Relaxed structures from a DFT study of C on As's site at the As core of the 30° Shockley partial in GaAs (F-43m)

They can include metastable forms and reference structures, such as a clean host or a free molecule. Learned potentials proposed many of the starting structures, and made any amorphous part.

The defect in the dipole's cell (As287CGa288, charge -3), relaxed in r2SCAN:
576
Lattice="21.4436 -19.6645 0.9696 20.3312 19.6645 -0.8532 0 0 16.0337" pbc="T T T"
As 12.494 9.403 -0.358
Ga 28.709 10.3 -0.311
As 17.193 6.127 -0.184
As 24.155 6.135 -0.152
Ga 19.513 6.943 -0.152
Ga 26.459 6.962 -0.207
As 19.493 9.395 -0.163
As 26.431 9.41 -0.209
Ga 14.827 10.212 -0.232
Ga 21.812 10.217 -0.157
As 14.854 12.675 -0.204
Ga 24.129 13.497 -0.165
Ga 17.249 3.672 -0.121
Ga 24.217 3.683 -0.1
As 21.816 12.665 -0.119
Ga 17.188 13.485 -0.129
As 24.247 15.935 -0.111
Ga 15.189 0.394 0.035
As 17.251 15.94 -0.043
Ga 19.587 16.768 -0.016
As 12.943 -0.47 0.115
Ga 12.913 -2.932 0.242
Ga 26.856 -2.856 0.236
As 29.294 -6.937 0.406
As 10.672 -3.9 0.414
As 31.642 -3.582 0.396
Ga 6.316 -3.065 0.387
As 8.359 -6.928 0.547
Ga 10.715 -6.295 0.463
Ga 31.623 -6.066 0.497
Ga 34.002 -2.803 0.863
As 6.177 -0.548 0.881
Ga 3.959 0.374 0.971
As 41.192 -0.43 1.099
Ga 38.917 0.411 1.161
As 4.245 2.839 1.222
As 34.16 -0.359 1.281
Ga 6.604 3.655 1.325
As 6.644 6.124 1.397
Ga 34.49 3.754 1.507
As 34.526 6.194 1.536
Ga 8.987 6.915 1.57
Ga 11.327 10.25 1.62
As 11.425 2.787 1.696
As 32.187 3.005 1.674
As 13.688 6.12 1.723
Ga 29.9 7.032 1.663
As 29.879 9.471 1.673
As 9.578 -0.665 1.818
Ga 13.735 3.655 1.801
Ga 27.676 3.693 1.849
As 27.62 6.148 1.789
Ga 16.012 6.94 1.806
As 16.002 9.4 1.785
As 22.967 9.397 1.844
Ga 18.329 10.214 1.839
Ga 25.277 10.227 1.806
As 25.279 12.668 1.829
As 18.435 2.855 1.905
As 25.38 2.863 1.91
Ga 20.742 3.674 1.917
As 20.682 6.127 1.861
Ga 22.994 6.947 1.853
As 18.345 12.67 1.876
Ga 20.67 13.49 1.892
Ga 23.089 16.766 1.921
As 23.216 -0.418 2.048
As 30.039 -0.402 1.956
Ga 18.591 0.403 2.046
Ga 25.514 0.409 2.01
As 20.748 15.942 1.962
As 16.312 -0.425 2.068
Ga 11.762 0.359 2.072
As 18.729 -16.789 2.212
Ga 21.049 -15.965 2.184
As 21.038 -3.687 2.188
Ga 16.385 -2.88 2.186
Ga 23.349 -2.871 2.191
As 21.11 -13.507 2.257
Ga 16.5 -12.668 2.313
Ga 23.436 -12.697 2.272
As 16.502 -10.219 2.333
As 23.453 -10.236 2.295
Ga 18.812 -9.407 2.291
Ga 25.779 -9.423 2.348
As 18.788 -6.954 2.27
As 25.767 -6.962 2.313
Ga 14.157 -6.164 2.328
Ga 21.098 -6.141 2.257
As 14.093 -3.717 2.253
As 28.049 -3.677 2.286
Ga 30.371 -2.817 2.322
Ga 11.884 -9.459 2.443
Ga 28.092 -6.135 2.382
Ga 9.574 -3.063 2.425
Ga 32.167 0.665 2.378
As 30.45 -10.265 2.49
As 11.881 -7.038 2.451
As 32.792 -6.934 2.538
Ga 7.264 -6.17 2.615
As 7.238 -3.741 2.59
Ga 35.135 -6.149 2.76
As 35.191 -3.69 2.847
Ga 37.551 -2.892 2.942
Ga 7.471 0.299 2.852
As 2.799 -0.435 2.956
Ga 0.533 0.408 3.023
As 37.781 -0.436 3.153
Ga 35.503 0.369 3.25
As 7.809 2.759 3.301
As 35.614 2.859 3.463
Ga 10.177 3.552 3.639
As 10.165 6.053 3.6
Ga 33.378 7.002 3.563
Ga 31.079 3.868 3.687
As 31.043 6.284 3.674
Ga 12.488 6.922 3.701
As 12.495 9.403 3.65
Ga 28.737 10.247 3.717
As 14.938 2.849 3.843
As 28.839 2.872 3.842
As 17.194 6.128 3.825
Ga 26.463 6.963 3.801
As 19.493 9.396 3.846
As 26.434 9.408 3.798
Ga 14.827 10.219 3.778
As 14.85 12.684 3.808
As 21.913 2.855 3.934
Ga 17.249 3.672 3.89
Ga 24.214 3.677 3.909
As 24.158 6.13 3.856
Ga 19.512 6.942 3.858
Ga 21.811 10.216 3.852
As 21.823 12.667 3.886
Ga 17.187 13.489 3.884
Ga 24.142 13.487 3.852
As 24.182 15.935 3.922
Ga 15.12 0.396 4.04
Ga 22.048 0.402 4.043
Ga 28.909 0.391 3.98
As 17.254 15.945 3.972
Ga 19.596 16.771 3.988
As 12.852 -0.441 4.126
As 19.754 -0.417 4.065
As 26.624 -0.417 4.058
As 22.191 -16.793 4.179
Ga 17.58 -15.964 4.235
Ga 24.536 -15.981 4.195
As 17.556 -3.688 4.204
As 24.526 -3.692 4.222
Ga 19.858 -2.87 4.178
As 17.64 -13.504 4.302
As 24.593 -13.516 4.277
Ga 19.954 -12.687 4.27
As 19.966 -10.229 4.294
Ga 15.343 -9.403 4.347
Ga 22.285 -9.417 4.295
As 15.321 -6.957 4.333
As 22.265 -6.96 4.273
Ga 17.621 -6.139 4.274
Ga 24.585 -6.148 4.3
Ga 12.94 -2.899 4.258
Ga 26.843 -2.863 4.255
Ga 26.932 -12.713 4.363
As 13.044 -10.231 4.439
As 26.956 -10.241 4.366
As 29.298 -6.937 4.413
Ga 10.714 -6.206 4.447
As 31.659 -3.581 4.402
Ga 29.288 -9.415 4.469
Ga 31.629 -6.067 4.504
As 10.686 -3.782 4.454
As 8.397 -6.983 4.606
Ga 6.157 -2.877 4.682
Ga 34.043 -2.841 4.859
As 6.281 -0.43 4.893
Ga 4.013 0.391 4.94
Ga 32.25 0.664 4.864
As 41.156 -0.427 5.136
Ga 38.872 0.408 5.207
As 4.249 2.851 5.221
As 34.37 -0.425 5.28
Ga 6.631 3.597 5.313
As 6.658 6.087 5.393
Ga 34.51 3.76 5.488
As 34.533 6.2 5.547
As 32.222 2.993 5.639
Ga 8.992 6.906 5.569
Ga 11.328 10.25 5.628
As 9.44 -0.59 5.69
As 11.417 2.774 5.713
As 13.686 6.119 5.732
Ga 29.902 7.029 5.712
As 29.888 9.461 5.718
Ga 13.718 3.652 5.811
Ga 27.667 3.697 5.83
As 27.616 6.151 5.801
Ga 16.009 6.94 5.813
As 16.002 9.4 5.792
Ga 18.329 10.212 5.848
Ga 25.28 10.221 5.816
As 25.276 12.666 5.848
As 30.239 -0.344 5.95
As 18.432 2.857 5.917
As 25.372 2.862 5.92
Ga 20.74 3.673 5.928
As 20.682 6.127 5.87
Ga 22.994 6.946 5.86
As 22.968 9.397 5.853
As 18.351 12.667 5.882
Ga 20.677 13.487 5.902
Ga 18.572 0.405 6.049
Ga 25.476 0.408 6.047
As 20.735 15.94 5.979
Ga 23.059 16.774 5.957
As 16.284 -0.417 6.068
As 23.187 -0.421 6.075
Ga 11.605 0.319 6.114
As 18.72 -16.791 6.224
Ga 21.043 -15.966 6.194
As 21.025 -3.687 6.202
Ga 16.386 -2.87 6.204
Ga 23.337 -2.873 6.204
As 21.108 -13.507 6.266
Ga 16.504 -12.66 6.32
Ga 23.434 -12.693 6.28
As 16.5 -10.211 6.347
As 23.455 -10.231 6.303
Ga 18.809 -9.403 6.303
As 18.782 -6.95 6.285
As 25.777 -6.954 6.319
Ga 14.15 -6.142 6.34
Ga 21.093 -6.141 6.269
As 14.099 -3.694 6.279
As 28.073 -3.658 6.29
Ga 30.399 -2.779 6.32
Ga 25.784 -9.418 6.355
As 11.862 -6.991 6.448
Ga 28.104 -6.123 6.388
As 30.453 -10.271 6.496
Ga 11.876 -9.423 6.453
As 32.791 -6.934 6.548
Ga 9.537 -2.872 6.463
Ga 7.248 -6.156 6.633
As 7.249 -3.726 6.695
Ga 35.134 -6.146 6.779
As 35.187 -3.686 6.881
As 2.849 -0.426 6.94
Ga 37.549 -2.88 6.962
Ga 7.617 0.304 7.002
Ga 0.578 0.409 7.016
As 37.709 -0.419 7.209
Ga 35.415 0.445 7.338
As 7.81 2.783 7.342
As 35.602 2.903 7.482
Ga 10.169 3.571 7.642
As 10.168 6.066 7.61
Ga 33.37 7.008 7.572
Ga 31.081 3.752 7.68
As 31.063 6.205 7.687
Ga 12.489 6.928 7.709
As 12.498 9.407 7.659
Ga 28.728 10.272 7.733
As 28.811 2.896 7.842
As 17.191 6.129 7.834
Ga 26.459 6.961 7.814
As 26.433 9.41 7.812
Ga 14.831 10.217 7.786
As 14.861 12.679 7.814
Ga 28.995 0.451 7.914
As 14.928 2.849 7.851
As 21.91 2.855 7.946
Ga 17.238 3.672 7.899
Ga 24.213 3.68 7.92
As 24.153 6.132 7.867
Ga 19.51 6.942 7.868
As 19.493 9.397 7.856
Ga 21.812 10.217 7.863
As 21.823 12.669 7.899
Ga 17.197 13.488 7.89
Ga 24.143 13.491 7.876
As 24.18 15.94 7.945
As 26.696 -0.405 8.034
As 17.274 15.943 7.98
Ga 19.618 16.771 8.015
As 12.826 -0.431 8.138
As 19.718 -0.416 8.082
Ga 15.094 0.394 8.051
Ga 22.016 0.401 8.063
As 22.2 -16.791 8.181
Ga 17.585 -15.96 8.249
Ga 24.54 -15.973 8.197
As 17.539 -3.682 8.229
As 24.536 -3.685 8.225
Ga 19.844 -2.869 8.195
As 17.642 -13.502 8.31
As 24.597 -13.512 8.281
Ga 19.957 -12.687 8.279
As 19.971 -10.229 8.301
Ga 22.289 -9.416 8.303
As 22.271 -6.958 8.279
As 15.303 -6.947 8.348
Ga 17.608 -6.134 8.287
Ga 24.591 -6.142 8.305
Ga 12.918 -2.881 8.282
Ga 26.855 -2.855 8.253
Ga 26.941 -12.724 8.353
As 26.959 -10.249 8.367
Ga 15.332 -9.397 8.36
As 29.296 -6.94 8.421
As 31.645 -3.583 8.412
As 13.026 -10.211 8.453
Ga 29.288 -9.42 8.472
Ga 10.701 -6.163 8.455
Ga 31.624 -6.068 8.513
As 10.656 -3.741 8.459
As 8.391 -6.964 8.618
Ga 6.158 -2.881 8.79
Ga 34.006 -2.805 8.879
As 6.267 -0.423 8.942
Ga 4.005 0.4 8.962
As 41.22 -0.429 9.136
Ga 38.937 0.407 9.189
As 4.244 2.861 9.228
As 34.161 -0.362 9.298
Ga 6.618 3.631 9.319
As 6.652 6.11 9.405
Ga 34.491 3.753 9.523
As 34.528 6.194 9.552
Ga 8.991 6.912 9.577
Ga 11.329 10.25 9.637
As 11.406 2.781 9.72
As 32.189 3.005 9.691
As 13.684 6.12 9.741
Ga 29.902 7.045 9.698
As 29.876 9.488 9.731
As 9.421 -0.583 9.807
Ga 13.709 3.652 9.818
As 27.622 6.156 9.811
Ga 16.008 6.94 9.823
As 16.003 9.401 9.804
Ga 25.277 10.233 9.826
As 18.421 2.854 9.926
As 25.381 2.866 9.928
Ga 20.732 3.671 9.937
Ga 27.677 3.699 9.868
As 20.678 6.125 9.88
Ga 22.991 6.948 9.872
As 22.968 9.398 9.864
Ga 18.331 10.216 9.859
As 18.353 12.673 9.895
As 25.28 12.674 9.868
Ga 20.68 13.495 9.917
As 30.041 -0.403 9.97
Ga 25.515 0.411 10.026
As 20.767 15.948 10.011
Ga 23.115 16.774 10.007
As 16.231 -0.415 10.102
As 23.216 -0.417 10.063
Ga 11.587 0.329 10.129
Ga 18.533 0.401 10.072
As 18.736 -16.792 10.229
Ga 21.055 -15.968 10.2
As 21.037 -3.687 10.204
Ga 16.352 -2.867 10.228
Ga 23.348 -2.87 10.208
As 21.114 -13.51 10.273
Ga 16.502 -12.665 10.328
Ga 23.44 -12.698 10.289
As 16.503 -10.216 10.347
As 23.456 -10.237 10.311
Ga 18.812 -9.406 10.307
As 18.787 -6.953 10.286
As 25.77 -6.963 10.325
Ga 21.098 -6.141 10.274
As 14.052 -3.682 10.316
As 28.051 -3.678 10.3
Ga 30.373 -2.817 10.336
Ga 25.782 -9.425 10.355
Ga 14.129 -6.128 10.357
Ga 28.094 -6.137 10.396
Ga 32.167 0.664 10.392
As 30.452 -10.267 10.505
Ga 11.859 -9.381 10.469
As 11.828 -6.937 10.48
Ga 9.515 -2.882 10.5
As 32.794 -6.934 10.554
Ga 7.26 -6.15 10.659
Ga 35.137 -6.15 10.776
As 7.241 -3.73 10.8
As 35.195 -3.691 10.862
Ga 37.557 -2.893 10.957
As 2.886 -0.424 10.988
Ga 7.562 0.327 11.004
Ga 0.594 0.404 11.054
As 37.785 -0.438 11.171
Ga 35.506 0.367 11.265
As 7.776 2.797 11.35
As 35.619 2.856 11.476
Ga 10.143 3.562 11.64
As 10.16 6.06 11.621
Ga 33.376 7.014 11.569
Ga 31.082 3.866 11.705
As 31.047 6.281 11.696
Ga 12.484 6.919 11.719
As 12.494 9.401 11.669
As 17.186 6.121 11.843
Ga 26.466 6.977 11.821
As 26.437 9.426 11.821
Ga 14.825 10.217 11.795
Ga 28.723 10.312 11.766
As 14.85 12.683 11.825
As 14.913 2.84 11.862
As 21.914 2.858 11.949
As 28.841 2.872 11.858
Ga 17.233 3.663 11.911
Ga 24.215 3.683 11.926
As 24.162 6.138 11.873
Ga 19.507 6.94 11.877
As 19.494 9.394 11.865
Ga 21.814 10.22 11.874
As 21.828 12.67 11.909
Ga 17.186 13.488 11.901
Ga 24.144 13.504 11.901
Ga 28.911 0.39 11.994
As 17.247 15.944 11.993
As 24.264 15.947 11.995
Ga 19.587 16.77 12.014
As 19.75 -0.417 12.066
As 26.628 -0.418 12.071
Ga 15.028 0.387 12.1
Ga 22.045 0.404 12.053
As 22.202 -16.794 12.196
Ga 24.543 -15.982 12.213
As 17.558 -3.688 12.219
As 24.53 -3.694 12.234
Ga 19.859 -2.87 12.193
As 12.72 -0.442 12.205
Ga 17.585 -15.966 12.25
As 17.645 -13.507 12.314
As 24.598 -13.517 12.296
Ga 19.959 -12.69 12.284
As 19.971 -10.232 12.308
Ga 22.289 -9.419 12.311
As 15.315 -6.955 12.341
As 22.269 -6.962 12.287
Ga 17.617 -6.139 12.288
Ga 24.588 -6.15 12.313
Ga 12.854 -2.888 12.338
Ga 26.847 -2.864 12.269
Ga 26.932 -12.703 12.36
As 13.039 -10.216 12.435
As 26.955 -10.234 12.376
Ga 15.343 -9.4 12.359
As 29.299 -6.936 12.428
As 31.659 -3.581 12.417
Ga 29.289 -9.414 12.481
Ga 10.646 -6.099 12.496
Ga 31.629 -6.066 12.519
As 10.544 -3.651 12.584
As 8.352 -6.905 12.692
Ga 34.041 -2.843 12.872
Ga 32.25 0.661 12.876
As 6.386 -0.511 12.993
Ga 4.1 0.366 13.005
Ga 6.341 -3.036 13.08
As 41.168 -0.428 13.145
Ga 38.881 0.41 13.218
As 4.261 2.843 13.241
As 34.369 -0.427 13.293
Ga 6.604 3.676 13.32
As 6.646 6.14 13.41
Ga 34.511 3.759 13.496
As 34.536 6.197 13.548
Ga 8.99 6.921 13.585
Ga 11.328 10.253 13.645
As 11.359 2.743 13.74
As 32.225 2.986 13.653
Ga 29.9 7.032 13.727
As 29.887 9.465 13.732
Ga 13.692 3.617 13.831
Ga 27.668 3.698 13.844
As 13.667 6.093 13.753
As 27.617 6.152 13.816
Ga 15.996 6.923 13.831
As 15.994 9.386 13.809
Ga 25.307 10.276 13.835
As 18.437 2.858 13.929
As 25.374 2.862 13.935
Ga 20.746 3.68 13.943
As 20.691 6.136 13.886
Ga 23.005 6.967 13.876
As 22.991 9.423 13.87
Ga 18.322 10.203 13.864
As 18.343 12.66 13.899
As 25.335 12.73 13.875
Ga 20.667 13.482 13.919
As 30.239 -0.345 13.965
As 20.722 15.935 14
Ga 23.052 16.746 13.979
As 16.302 -0.426 14.066
As 23.193 -0.422 14.082
Ga 18.586 0.405 14.053
Ga 25.48 0.408 14.059
As 18.725 -16.789 14.241
Ga 21.049 -15.968 14.211
As 21.035 -3.69 14.211
Ga 16.389 -2.878 14.217
Ga 23.345 -2.874 14.216
As 21.111 -13.509 14.283
Ga 16.507 -12.664 14.331
Ga 23.438 -12.696 14.299
As 23.457 -10.234 14.321
Ga 18.814 -9.407 14.314
As 18.788 -6.955 14.293
As 25.777 -6.954 14.335
Ga 21.097 -6.143 14.282
As 14.102 -3.716 14.285
As 28.073 -3.658 14.306
Ga 30.4 -2.78 14.336
Ga 11.56 0.308 14.271
As 16.505 -10.217 14.353
Ga 25.783 -9.418 14.369
As 11.852 -6.997 14.438
Ga 14.145 -6.163 14.353
Ga 28.105 -6.123 14.404
As 30.451 -10.261 14.514
Ga 11.876 -9.425 14.451
As 32.79 -6.932 14.565
Ga 7.235 -5.792 14.678
C 7.243 -3.768 14.727
Ga 9.16 -3.131 14.682
Ga 35.131 -6.147 14.795
As 35.178 -3.686 14.896
Ga 37.534 -2.879 14.975
As 2.847 -0.443 14.959
Ga 0.58 0.408 15.027
Ga 7.35 0.443 15.049
As 37.701 -0.417 15.214
As 9.469 -0.703 15.299
Ga 35.409 0.448 15.348
As 7.762 2.861 15.35
As 35.599 2.907 15.496
As 10.157 6.073 15.631
Ga 33.376 6.991 15.575
Ga 10.152 3.584 15.665
Ga 31.081 3.743 15.692
As 31.067 6.194 15.693
Ga 12.485 6.924 15.728
Ga 28.995 0.448 15.93
As 14.939 2.84 15.866
As 28.81 2.892 15.856
As 26.694 -0.406 16.049
As 21.915 2.856 15.959
As 19.742 -0.418 16.082
Ga 22.033 0.402 16.071
As 22.2 -16.793 16.202
Ga 24.545 -15.989 16.221
As 17.561 -3.693 16.227
As 24.537 -3.686 16.242
Ga 19.861 -2.871 16.203
Ga 17.583 -15.959 16.264
As 17.641 -13.5 16.326
As 24.596 -13.522 16.302
Ga 19.956 -12.687 16.294
As 19.971 -10.229 16.317
Ga 22.289 -9.416 16.32
As 15.318 -6.968 16.35
As 22.271 -6.958 16.295
Ga 17.619 -6.145 16.295
Ga 24.592 -6.144 16.322
Ga 26.93 -12.708 16.38
As 13.036 -10.234 16.444
As 26.954 -10.238 16.39
Ga 15.341 -9.414 16.369
Ga 29.286 -9.415 16.492
